Relaxed structures from a DFT study of C2H2 adsorbed on Rh(211)

They can include metastable forms and reference structures, such as a clean host or a free molecule. Learned potentials proposed many of the starting structures, and made any amorphous part.

A slab (C2H2Rh72), relaxed in rev-vdW-DF2 with the first 36 atoms held:
76
Lattice="10.4379 0 0 -2.0876 10.227 0 0 0 22.5" pbc="T T F"
Rh 9.394 0.852 6
Rh 7.307 2.557 6
Rh 5.219 4.261 6
Rh 3.131 5.966 6
Rh 1.044 7.67 6
Rh -1.044 9.375 6
Rh 3.479 0 6.778
Rh 1.392 1.704 6.778
Rh -0.696 3.409 6.778
Rh 7.654 5.114 6.778
Rh 5.567 6.818 6.778
Rh 3.479 8.523 6.778
Rh 5.915 0.852 7.556
Rh 3.827 2.557 7.556
Rh 1.74 4.261 7.556
Rh -0.348 5.966 7.556
Rh 8.002 7.67 7.556
Rh 5.915 9.375 7.556
Rh 0 0 8.334
Rh 8.35 1.704 8.334
Rh 6.263 3.409 8.334
Rh 4.175 5.114 8.334
Rh 2.088 6.818 8.334
Rh 0 8.523 8.334
Rh 2.436 0.852 9.112
Rh 0.348 2.557 9.112
Rh 8.698 4.261 9.112
Rh 6.611 5.966 9.112
Rh 4.523 7.67 9.112
Rh 2.436 9.375 9.112
Rh 6.959 0 9.89
Rh 4.871 1.704 9.89
Rh 2.783 3.409 9.89
Rh 0.696 5.114 9.89
Rh -1.392 6.818 9.89
Rh 6.959 8.523 9.89
Rh 9.382 0.839 10.652
Rh 7.292 2.538 10.656
Rh 5.208 4.246 10.652
Rh 3.12 5.952 10.651
Rh 1.03 7.654 10.651
Rh -1.055 9.361 10.651
Rh 1.371 1.683 11.396
Rh 9.722 3.385 11.403
Rh 7.635 5.089 11.403
Rh 5.55 6.794 11.396
Rh 3.448 8.486 11.406
Rh 1.363 10.189 11.406
Rh 5.909 0.846 12.18
Rh 3.826 2.555 12.174
Rh 1.738 4.262 12.178
Rh -0.35 5.963 12.165
Rh 8.003 7.669 12.178
Rh 5.913 9.373 12.174
Rh 8.356 1.702 13.031
Rh 6.26 3.414 13.031
Rh 4.163 5.114 13.021
Rh -2.084 10.215 13.021
Rh 2.111 6.833 13.136
Rh 0.011 8.548 13.136
Rh 2.429 0.876 13.703
Rh 0.335 2.526 13.7
Rh 8.681 4.241 13.71
Rh 6.583 5.947 13.7
Rh 4.548 7.668 13.703
Rh 2.468 9.415 13.718
Rh 4.847 1.694 14.419
Rh 2.75 3.365 14.415
Rh 0.664 5.073 14.413
Rh 9.013 6.779 14.413
Rh 6.922 8.481 14.415
Rh 4.866 10.201 14.419
C 1.349 6.918 15.058
C 0.245 7.819 15.057
H 2.052 6.877 15.906
H 0.065 8.499 15.906

A slab (C2H2Rh72), relaxed in rev-vdW-DF2 with the first 36 atoms held:
76
Lattice="10.4379 0 0 -2.0876 10.227 0 0 0 22.5" pbc="T T F"
Rh 9.394 0.852 6
Rh 7.307 2.557 6
Rh 5.219 4.261 6
Rh 3.131 5.966 6
Rh 1.044 7.67 6
Rh -1.044 9.375 6
Rh 3.479 0 6.778
Rh 1.392 1.704 6.778
Rh -0.696 3.409 6.778
Rh 7.654 5.114 6.778
Rh 5.567 6.818 6.778
Rh 3.479 8.523 6.778
Rh 5.915 0.852 7.556
Rh 3.827 2.557 7.556
Rh 1.74 4.261 7.556
Rh -0.348 5.966 7.556
Rh 8.002 7.67 7.556
Rh 5.915 9.375 7.556
Rh 0 0 8.334
Rh 8.35 1.704 8.334
Rh 6.263 3.409 8.334
Rh 4.175 5.114 8.334
Rh 2.088 6.818 8.334
Rh 0 8.523 8.334
Rh 2.436 0.852 9.112
Rh 0.348 2.557 9.112
Rh 8.698 4.261 9.112
Rh 6.611 5.966 9.112
Rh 4.523 7.67 9.112
Rh 2.436 9.375 9.112
Rh 6.959 0 9.89
Rh 4.871 1.704 9.89
Rh 2.783 3.409 9.89
Rh 0.696 5.114 9.89
Rh -1.392 6.818 9.89
Rh 6.959 8.523 9.89
Rh 5.21 4.244 10.647
Rh 1.029 7.658 10.647
Rh 9.383 0.838 10.652
Rh 7.296 2.541 10.653
Rh 3.121 5.953 10.655
Rh -1.057 9.361 10.653
Rh 1.371 1.679 11.398
Rh 9.722 3.384 11.398
Rh 7.638 5.086 11.392
Rh 5.548 6.79 11.396
Rh 3.456 8.498 11.395
Rh 1.368 10.206 11.392
Rh 5.908 0.854 12.176
Rh 3.822 2.565 12.18
Rh 1.731 4.251 12.17
Rh -0.339 5.962 12.18
Rh 8.005 7.664 12.176
Rh 5.897 9.352 12.19
Rh 8.349 1.705 13.033
Rh 6.244 3.412 13.025
Rh 0.006 8.504 13.025
Rh -2.087 10.225 13.033
Rh 4.189 5.12 13.094
Rh 2.091 6.833 13.092
Rh 2.419 0.813 13.692
Rh 0.322 2.525 13.684
Rh 8.664 4.238 13.692
Rh 6.652 5.954 13.7
Rh 2.415 9.413 13.699
Rh 4.562 7.719 13.764
Rh 6.934 0.009 14.417
Rh 4.821 1.678 14.416
Rh 9.03 6.764 14.416
Rh 6.972 8.5 14.417
Rh 2.734 3.358 14.465
Rh 0.657 5.055 14.466
C 3.251 6.112 14.654
H 3.842 6.837 15.341
C 2.477 5.164 15.397
H 2.483 5.17 16.5

A slab (C2H2Rh72), relaxed in rev-vdW-DF2 with the first 36 atoms held:
76
Lattice="10.4379 0 0 -2.0876 10.227 0 0 0 22.5" pbc="T T F"
Rh 9.394 0.852 6
Rh 7.307 2.557 6
Rh 5.219 4.261 6
Rh 3.131 5.966 6
Rh 1.044 7.67 6
Rh -1.044 9.375 6
Rh 3.479 0 6.778
Rh 1.392 1.704 6.778
Rh -0.696 3.409 6.778
Rh 7.654 5.114 6.778
Rh 5.567 6.818 6.778
Rh 3.479 8.523 6.778
Rh 5.915 0.852 7.556
Rh 3.827 2.557 7.556
Rh 1.74 4.261 7.556
Rh -0.348 5.966 7.556
Rh 8.002 7.67 7.556
Rh 5.915 9.375 7.556
Rh 0 0 8.334
Rh 8.35 1.704 8.334
Rh 6.263 3.409 8.334
Rh 4.175 5.114 8.334
Rh 2.088 6.818 8.334
Rh 0 8.523 8.334
Rh 2.436 0.852 9.112
Rh 0.348 2.557 9.112
Rh 8.698 4.261 9.112
Rh 6.611 5.966 9.112
Rh 4.523 7.67 9.112
Rh 2.436 9.375 9.112
Rh 6.959 0 9.89
Rh 4.871 1.704 9.89
Rh 2.783 3.409 9.89
Rh 0.696 5.114 9.89
Rh -1.392 6.818 9.89
Rh 6.959 8.523 9.89
Rh 9.383 0.839 10.651
Rh 7.293 2.541 10.651
Rh 5.208 4.248 10.651
Rh 3.119 5.952 10.652
Rh 1.029 7.652 10.656
Rh -1.055 9.36 10.652
Rh 1.375 1.681 11.397
Rh 9.711 3.373 11.407
Rh 7.625 5.076 11.406
Rh 5.547 6.797 11.397
Rh 3.46 8.499 11.403
Rh 1.373 10.203 11.403
Rh 5.913 0.85 12.165
Rh 3.828 2.556 12.178
Rh 1.738 4.26 12.174
Rh -0.353 5.96 12.18
Rh 8.001 7.668 12.174
Rh 5.914 9.375 12.178
Rh 10.426 0.001 13.022
Rh 4.179 5.101 13.022
Rh 2.094 6.816 13.032
Rh -0.003 8.528 13.031
Rh 8.375 1.719 13.139
Rh 6.276 3.434 13.137
Rh 2.408 0.833 13.7
Rh 0.373 2.555 13.704
Rh 8.732 4.302 13.718
Rh 6.604 5.99 13.704
Rh 4.51 7.639 13.7
Rh 2.419 9.354 13.71
Rh 4.838 1.667 14.412
Rh 2.747 3.368 14.415
Rh 0.691 5.088 14.419
Rh 9.022 6.809 14.419
Rh 6.925 8.479 14.415
Rh 4.838 10.185 14.413
C 7.61 1.8 15.06
C 6.509 2.705 15.058
H 8.314 1.76 15.908
H 6.333 3.387 15.905

A slab (C2H2Rh72), relaxed in rev-vdW-DF2 with the first 36 atoms held:
76
Lattice="10.4379 0 0 -2.0876 10.227 0 0 0 22.5" pbc="T T F"
Rh 9.394 0.852 6
Rh 7.307 2.557 6
Rh 5.219 4.261 6
Rh 3.131 5.966 6
Rh 1.044 7.67 6
Rh -1.044 9.375 6
Rh 3.479 0 6.778
Rh 1.392 1.704 6.778
Rh -0.696 3.409 6.778
Rh 7.654 5.114 6.778
Rh 5.567 6.818 6.778
Rh 3.479 8.523 6.778
Rh 5.915 0.852 7.556
Rh 3.827 2.557 7.556
Rh 1.74 4.261 7.556
Rh -0.348 5.966 7.556
Rh 8.002 7.67 7.556
Rh 5.915 9.375 7.556
Rh 0 0 8.334
Rh 8.35 1.704 8.334
Rh 6.263 3.409 8.334
Rh 4.175 5.114 8.334
Rh 2.088 6.818 8.334
Rh 0 8.523 8.334
Rh 2.436 0.852 9.112
Rh 0.348 2.557 9.112
Rh 8.698 4.261 9.112
Rh 6.611 5.966 9.112
Rh 4.523 7.67 9.112
Rh 2.436 9.375 9.112
Rh 6.959 0 9.89
Rh 4.871 1.704 9.89
Rh 2.783 3.409 9.89
Rh 0.696 5.114 9.89
Rh -1.392 6.818 9.89
Rh 6.959 8.523 9.89
Rh 9.382 0.842 10.655
Rh 7.302 2.553 10.657
Rh 5.207 4.252 10.664
Rh 3.119 5.953 10.656
Rh 1.032 7.658 10.655
Rh -1.055 9.363 10.652
Rh 1.378 1.676 11.393
Rh 9.734 3.395 11.385
Rh 7.633 5.094 11.396
Rh 5.54 6.801 11.409
Rh 3.46 8.5 11.415
Rh 1.377 10.197 11.406
Rh 5.923 0.856 12.17
Rh 3.842 2.547 12.191
Rh 1.743 4.252 12.178
Rh -0.353 5.957 12.176
Rh 8.002 7.668 12.177
Rh 5.91 9.367 12.172
Rh 10.424 0.004 13.031
Rh 8.355 1.716 13.025
Rh 4.171 5.128 13.042
Rh 2.066 6.788 13.022
Rh -0.023 8.52 13.034
Rh 6.257 3.413 13.052
Rh 2.406 0.843 13.685
Rh 0.334 2.552 13.691
Rh 8.687 4.251 13.695
Rh 6.598 5.966 13.693
Rh 2.345 9.323 13.743
Rh 4.507 7.688 13.783
Rh 2.748 3.358 14.415
Rh 0.655 5.059 14.416
Rh 9.016 6.769 14.416
Rh 6.982 8.471 14.422
Rh 7.098 0.045 14.484
Rh 4.835 1.664 14.469
C 3.6 8.781 15.366
C 3.243 10.142 15.562
H 3.537 8.053 16.189
H 4.987 0.267 16.553
